Relaxed structures: P4/mmm FeNi(100) on F-43m GaN(110)

3 cells of FeNi(100) on 2 of GaN(110), with [011] along [001]; the film is strained by +3.9% and +3.8% in the plane and −4.3% along its normal. The learned potential PET-MAD placed the film on the substrate, for up to three pairs of terminations. DFT then relaxed up to 6 Å on each side of the interface, with the rest of the substrate held and the rest of the film rigid, and the same atoms of each slab alone.

The interface (15 Fe, 24 Ga, 24 N and 15 Ni atoms), relaxed in r2SCAN+rVV10:
78
Lattice="0 4.4965 0 -6.359 0 0 0 0 43.2" pbc="T T F"
N -6.356 3.362 6.634
N -3.177 3.362 6.634
Ga -4.767 2.466 6.862
Ga -1.588 2.466 6.862
Ga -6.357 0.015 8.192
Ga -3.178 0.015 8.192
N -4.768 1.116 8.232
N -1.588 1.116 8.232
Ga -4.768 2.258 9.844
Ga -1.589 2.258 9.844
N -6.358 3.382 9.817
N -3.179 3.382 9.817
Ga -3.179 0 11.41
Ga 0 0 11.41
N -4.769 1.124 11.41
N -1.59 1.124 11.41
Ga -4.769 2.248 12.999
Ga -1.59 2.248 12.999
N -3.179 3.372 12.999
N 0 3.372 12.999
Ga -3.179 0 14.589
Ga 0 0 14.589
N -4.769 1.124 14.589
N -1.59 1.124 14.589
Ga -4.769 2.248 16.179
Ga -1.59 2.248 16.179
N -3.179 3.372 16.179
N 0 3.372 16.179
Ga -3.179 0 17.769
Ga 0 0 17.769
N -4.769 1.124 17.769
N -1.59 1.124 17.769
Ga -4.768 2.25 19.349
N -0.003 3.366 19.347
Ga -1.593 2.248 19.358
N -3.179 3.375 19.363
N -4.776 1.113 20.921
Ga -0.011 4.496 20.925
Ga -3.174 0.011 20.954
N -1.588 1.132 20.951
Ga -4.762 2.252 22.491
N -3.181 3.354 22.527
N 0 3.354 22.508
Ga -1.6 2.24 22.569
Ga -6.298 0.065 24.035
N -1.628 1.03 24.068
N -4.708 1.169 24.059
Ga -3.261 4.362 24.184
Fe -3.958 1.982 25.693
Fe -1.559 0.679 25.942
Fe -5.899 3.386 26.141
Ni -3.678 4.17 26.919
Ni -5.849 1.138 27.14
Ni -1.627 2.753 27.105
Fe -3.698 1.911 28.226
Fe -1.578 0.439 28.359
Fe -5.798 3.403 28.432
Ni -3.676 4.157 29.498
Ni -5.791 1.159 29.575
Ni -1.57 2.66 29.559
Fe -3.676 1.912 30.734
Fe -1.562 0.408 30.778
Fe -5.794 3.409 30.814
Ni -5.793 1.157 32.011
Ni -1.554 2.656 32.011
Ni -3.674 4.155 32.011
Fe -1.554 0.407 33.206
Fe -3.674 1.906 33.206
Fe -5.793 3.405 33.206
Ni -5.793 1.157 34.402
Ni -1.554 2.656 34.402
Ni -3.674 4.155 34.402
Fe -1.554 0.407 35.598
Fe -3.674 1.906 35.598
Fe -5.793 3.405 35.598
Ni -5.793 1.157 36.793
Ni -1.554 2.656 36.793
Ni -3.674 4.155 36.793

The strained slab of P4/mmm FeNi(100) alone (15 Fe and 15 Ni atoms), relaxed in r2SCAN+rVV10:
30
Lattice="0 4.4965 0 -6.359 0 0 0 0 24" pbc="T T F"
Fe -1.359 0.223 6.591
Fe -3.479 1.722 6.591
Fe -5.598 3.221 6.591
Ni -5.598 0.972 7.622
Ni -1.359 2.471 7.622
Ni -3.478 3.97 7.622
Fe -1.358 0.222 8.912
Fe -3.478 1.721 8.912
Fe -5.598 3.22 8.912
Ni -5.597 0.971 10.13
Ni -1.358 2.47 10.13
Ni -3.478 3.969 10.13
Fe -1.357 0.221 11.379
Fe -3.477 1.72 11.379
Fe -5.597 3.219 11.379
Ni -5.596 0.97 12.598
Ni -1.357 2.469 12.598
Ni -3.477 3.968 12.598
Fe -1.357 0.221 13.793
Fe -3.477 1.72 13.793
Fe -5.596 3.219 13.793
Ni -5.596 0.97 14.989
Ni -1.357 2.469 14.989
Ni -3.477 3.968 14.989
Fe -1.357 0.221 16.185
Fe -3.477 1.72 16.185
Fe -5.596 3.219 16.185
Ni -5.596 0.97 17.38
Ni -1.357 2.469 17.38
Ni -3.477 3.968 17.38

The interface (15 Fe, 24 Ga, 24 N and 15 Ni atoms), relaxed in r2SCAN+rVV10:
78
Lattice="0 4.4965 0 -6.359 0 0 0 0 43.2" pbc="T T F"
N -6.356 3.362 6.627
N -3.177 3.362 6.627
Ga -4.767 2.466 6.855
Ga -1.588 2.466 6.855
Ga -6.357 0.015 8.184
Ga -3.178 0.015 8.184
N -4.768 1.116 8.224
N -1.588 1.116 8.224
Ga -4.768 2.258 9.836
Ga -1.589 2.258 9.836
N -6.358 3.382 9.809
N -3.179 3.382 9.809
Ga -3.179 0 11.402
Ga 0 0 11.402
N -4.769 1.124 11.402
N -1.59 1.124 11.402
Ga -4.769 2.248 12.992
Ga -1.59 2.248 12.992
N -3.179 3.372 12.992
N 0 3.372 12.992
Ga -3.179 0 14.582
Ga 0 0 14.582
N -4.769 1.124 14.582
N -1.59 1.124 14.582
Ga -4.769 2.248 16.171
Ga -1.59 2.248 16.171
N -3.179 3.372 16.171
N 0 3.372 16.171
Ga -3.179 0 17.761
Ga 0 0 17.761
N -4.769 1.124 17.761
N -1.59 1.124 17.761
Ga -4.771 2.248 19.349
Ga -1.591 2.251 19.342
N -3.183 3.369 19.343
N 0 3.372 19.347
Ga -6.355 0.01 20.929
Ga -3.188 0.003 20.924
N -4.77 1.131 20.938
N -1.594 1.114 20.916
Ga -1.591 2.254 22.49
N -0.006 3.346 22.497
N -3.176 3.362 22.512
Ga -4.772 2.25 22.552
Ga -3.14 0.078 24.048
N -4.796 1.044 24.034
N -1.558 1.152 24.048
Ga -0.066 4.426 24.081
Ni -0.805 1.764 25.747
Ni -4.834 0.325 25.819
Ni -2.787 3.069 25.876
Fe -4.95 2.514 26.931
Fe -0.642 3.957 26.896
Fe -2.739 0.838 27
Ni -4.905 0.193 28.2
Ni -0.65 1.719 28.175
Ni -2.795 3.166 28.225
Fe -2.784 0.945 29.441
Fe -4.907 2.442 29.431
Fe -0.674 3.96 29.409
Ni -4.918 0.198 30.637
Ni -0.673 1.708 30.63
Ni -2.794 3.202 30.645
Fe -2.797 0.954 31.876
Fe -4.917 2.453 31.876
Fe -0.677 3.952 31.876
Ni -4.917 0.205 33.072
Ni -0.677 1.704 33.072
Ni -2.797 3.203 33.072
Fe -2.797 0.954 34.267
Fe -4.917 2.453 34.267
Fe -0.677 3.952 34.267
Ni -4.917 0.205 35.463
Ni -0.677 1.704 35.463
Ni -2.797 3.203 35.463
Fe -2.797 0.954 36.659
Fe -4.917 2.453 36.659
Fe -0.677 3.952 36.659

The strained slab of P4/mmm FeNi(100) alone (15 Fe and 15 Ni atoms), relaxed in r2SCAN+rVV10:
30
Lattice="0 4.4965 0 -6.359 0 0 0 0 24" pbc="T T F"
Ni -4.908 0.191 6.593
Ni -0.669 1.69 6.593
Ni -2.788 3.189 6.593
Fe -2.788 0.941 7.645
Fe -4.908 2.44 7.645
Fe -0.669 3.938 7.645
Ni -4.91 0.193 8.932
Ni -0.67 1.692 8.932
Ni -2.79 3.191 8.932
Fe -2.791 0.945 10.148
Fe -4.911 2.443 10.148
Fe -0.672 3.942 10.148
Ni -4.913 0.197 11.363
Ni -0.674 1.696 11.363
Ni -2.793 3.195 11.363
Fe -2.795 0.949 12.598
Fe -4.915 2.448 12.598
Fe -0.675 3.947 12.598
Ni -4.915 0.2 13.793
Ni -0.675 1.699 13.793
Ni -2.795 3.197 13.793
Fe -2.795 0.949 14.989
Fe -4.915 2.448 14.989
Fe -0.675 3.947 14.989
Ni -4.915 0.2 16.185
Ni -0.675 1.699 16.185
Ni -2.795 3.197 16.185
Fe -2.795 0.949 17.38
Fe -4.915 2.448 17.38
Fe -0.675 3.947 17.38
